Relaxed structures: Fm-3m Rh(110) on I41/amd HfSiO4(101)

6 cells of Rh(110) on 2 of HfSiO4(101), with [1-1-1] along [010]; the film is strained by −0.2% and −4.7% in the plane and +2.3% along its normal. The learned potential PET-MAD placed the film on the substrate, for up to three pairs of terminations. DFT then relaxed up to 6 Å on each side of the interface, with the rest of the substrate held and the rest of the film rigid, and the same atoms of each slab alone.

The interface (Hf20O80Rh54Si20), relaxed in r2SCAN+rVV10:
174
Lattice="-3.8999 5.2712 0 -7.1246 -5.2712 0 0 0 48" pbc="T T F"
O -7.156 -3.673 7.355
O -9.506 -0.499 7.354
O -3.993 -0.499 7.354
O -5.543 1.598 7.355
Hf -8.136 -1.942 7.524
Hf -2.623 -1.941 7.524
O -8.148 2.126 7.814
O -2.636 2.126 7.814
Si -10.746 0.205 8.095
Si -5.234 0.205 8.095
O -6.575 -0.786 8.172
O -1.063 -0.786 8.172
Si -4.17 -3.084 9.392
Si -2.558 2.187 9.392
O -8.348 -2.097 9.538
O -2.836 -2.097 9.538
O -6.721 -4.971 9.774
O -5.108 0.3 9.774
O -5.437 -2.504 10.202
O -7.887 0.805 10.202
O -2.375 0.805 10.202
O -3.824 2.768 10.202
Hf -6.819 -0.966 10.489
Hf -1.307 -0.966 10.489
Hf -5.735 -4.242 11.563
Hf -4.123 1.03 11.563
O -7.164 -2.734 11.912
O -8.611 -0.78 11.912
O -3.099 -0.78 11.912
O -5.552 2.537 11.912
O -5.858 -0.256 12.176
O -0.346 -0.256 12.176
O -4.267 -3.157 12.666
Si -8.475 -2.192 12.686
Si -2.963 -2.192 12.686
O -2.654 2.115 12.666
O -6.027 -4.459 13.808
Si -5.719 -0.153 13.789
Si -0.207 -0.153 13.789
O -4.415 0.812 13.808
O -8.336 -2.089 14.299
O -2.823 -2.089 14.299
O -5.58 -1.559 14.585
O -7.023 0.392 14.585
O -1.51 0.392 14.585
O -3.967 3.712 14.585
Hf -4.575 -3.385 14.891
Hf -2.963 1.886 14.891
Hf -7.331 -1.346 15.994
Hf -1.819 -1.346 15.994
O -6.327 -3.171 16.3
O -8.783 0.149 16.3
O -3.271 0.149 16.3
O -4.714 2.1 16.3
O -3.571 -2.642 16.587
O -1.958 2.629 16.587
Si -6.187 -4.578 17.097
O -5.879 -0.271 17.078
O -0.367 -0.271 17.078
Si -4.575 0.693 17.097
Si -8.944 -2.539 18.2
Si -3.431 -2.539 18.2
O -7.64 -1.574 18.22
O -2.127 -1.574 18.22
O -6.048 -4.475 18.71
O -4.436 0.796 18.71
O -4.735 -1.994 18.997
O -7.192 1.326 18.997
O -1.68 1.326 18.997
O -3.123 3.277 18.997
Hf -6.187 -0.5 19.303
Hf -0.675 -0.5 19.303
Hf -5.044 -3.732 20.406
Hf -3.431 1.54 20.406
O -6.496 -2.237 20.712
O -7.939 -0.286 20.712
O -2.427 -0.286 20.712
O -4.883 3.034 20.712
O -6.795 -5.027 20.998
O -5.183 0.244 20.998
O -3.592 -2.657 21.489
Si -7.8 -1.692 21.509
Si -2.288 -1.692 21.509
O -1.979 2.614 21.489
Si -6.656 -4.925 22.611
O -5.352 -3.96 22.631
Si -5.044 0.347 22.611
O -3.74 1.311 22.631
O -7.668 -1.593 23.123
O -6.048 3.677 23.128
O -4.912 -1.067 23.379
O -6.353 0.894 23.392
O -0.847 0.888 23.379
O -3.304 4.201 23.406
Hf -3.897 -2.869 23.726
Hf -2.287 2.374 23.728
Hf -6.677 -0.825 24.787
Hf -5.04 4.406 24.817
O -8.11 0.686 25.102
O -2.558 0.653 25.122
O -5.622 -2.605 25.158
O -4.003 2.605 25.235
O -8.429 -2.143 25.437
O -6.758 3.112 25.463
O -6.819 -4.942 25.793
O -5.143 0.204 25.796
Si -5.474 -4.013 25.941
Si -3.832 1.167 25.99
Si -8.344 -1.95 27.05
O -7.059 -0.942 27.006
O -1.487 -1 27.117
Si -6.616 3.183 27.094
O -3.679 1.042 27.596
O -9.248 1.285 27.55
O -9.688 -1.397 27.746
O -6.25 1.769 27.78
Hf -7.096 -5.081 27.922
O -7.931 -3.225 27.936
O -4.077 -1.644 27.852
Hf -5.428 -0.134 27.91
Rh -4.836 -2.92 29.6
Rh -7.368 -2.176 29.822
Rh -9.817 -1.292 29.872
Rh -3.704 0.656 29.853
Rh -6.279 1.485 29.874
Rh -1.376 -0.405 29.989
Rh -5.556 -0.798 31.005
Rh -6.601 -4.301 31.06
Rh -8.049 0.096 31.096
Rh -3.137 -1.676 31.211
Rh -4.487 2.732 31.213
Rh -1.947 1.829 31.263
Rh -4.867 -2.998 32.494
Rh -7.317 -2.088 32.475
Rh -9.815 -1.203 32.476
Rh -3.793 0.519 32.479
Rh -6.277 1.38 32.462
Rh -1.276 -0.367 32.577
Rh -6.627 -4.292 33.902
Rh -3.083 -1.681 33.911
Rh -5.564 -0.79 33.891
Rh -8.044 0.088 33.9
Rh -1.992 1.856 33.914
Rh -4.483 2.71 33.904
Rh -4.853 -2.987 35.26
Rh -7.34 -2.109 35.26
Rh -9.827 -1.23 35.26
Rh -1.29 -0.352 35.26
Rh -3.778 0.527 35.26
Rh -6.265 1.405 35.26
Rh -6.633 -4.305 36.58
Rh -3.071 -1.67 36.58
Rh -5.558 -0.791 36.58
Rh -8.046 0.087 36.58
Rh -1.996 1.844 36.58
Rh -4.484 2.723 36.58
Rh -4.854 -2.987 37.97
Rh -7.341 -2.108 37.97
Rh -9.828 -1.23 37.97
Rh -1.291 -0.351 37.97
Rh -3.779 0.527 37.97
Rh -6.266 1.406 37.97
Rh -6.634 -4.306 39.354
Rh -3.071 -1.67 39.354
Rh -5.559 -0.792 39.354
Rh -8.046 0.087 39.354
Rh -1.996 1.844 39.354
Rh -4.484 2.723 39.354
Rh -4.849 -2.992 40.61
Rh -7.336 -2.114 40.61
Rh -9.824 -1.235 40.61
Rh -1.286 -0.357 40.61
Rh -3.774 0.522 40.61
Rh -6.261 1.4 40.61

The strained slab of Fm-3m Rh(110) alone (Rh54), relaxed in r2SCAN+rVV10:
54
Lattice="-3.8999 5.2712 0 -7.1246 -5.2712 0 0 0 24" pbc="T T F"
Rh -4.873 -2.998 6.638
Rh -7.36 -2.12 6.638
Rh -9.848 -1.241 6.638
Rh -1.31 -0.363 6.638
Rh -3.798 0.516 6.638
Rh -6.285 1.394 6.638
Rh -6.658 -4.312 7.898
Rh -3.096 -1.676 7.898
Rh -5.583 -0.798 7.898
Rh -8.07 0.081 7.898
Rh -2.021 1.838 7.898
Rh -4.508 2.717 7.898
Rh -4.877 -2.994 9.277
Rh -7.365 -2.115 9.277
Rh -9.852 -1.237 9.277
Rh -1.315 -0.358 9.277
Rh -3.802 0.521 9.277
Rh -6.29 1.399 9.277
Rh -6.658 -4.312 10.667
Rh -3.095 -1.676 10.667
Rh -5.583 -0.797 10.667
Rh -8.07 0.081 10.667
Rh -2.021 1.838 10.667
Rh -4.508 2.717 10.667
Rh -4.877 -2.993 12.012
Rh -7.364 -2.115 12.012
Rh -9.851 -1.236 12.012
Rh -1.314 -0.358 12.012
Rh -3.802 0.521 12.012
Rh -6.289 1.399 12.012
Rh -6.658 -4.311 13.331
Rh -3.095 -1.676 13.331
Rh -5.583 -0.797 13.331
Rh -8.07 0.081 13.331
Rh -2.02 1.838 13.331
Rh -4.508 2.717 13.331
Rh -4.878 -2.993 14.721
Rh -7.365 -2.114 14.721
Rh -9.853 -1.236 14.721
Rh -1.315 -0.357 14.721
Rh -3.803 0.521 14.721
Rh -6.29 1.4 14.721
Rh -6.658 -4.312 16.105
Rh -3.096 -1.676 16.105
Rh -5.583 -0.798 16.105
Rh -8.07 0.081 16.105
Rh -2.021 1.838 16.105
Rh -4.508 2.717 16.105
Rh -4.873 -2.998 17.361
Rh -7.36 -2.12 17.361
Rh -9.848 -1.241 17.361
Rh -1.311 -0.363 17.361
Rh -3.798 0.516 17.361
Rh -6.285 1.394 17.361
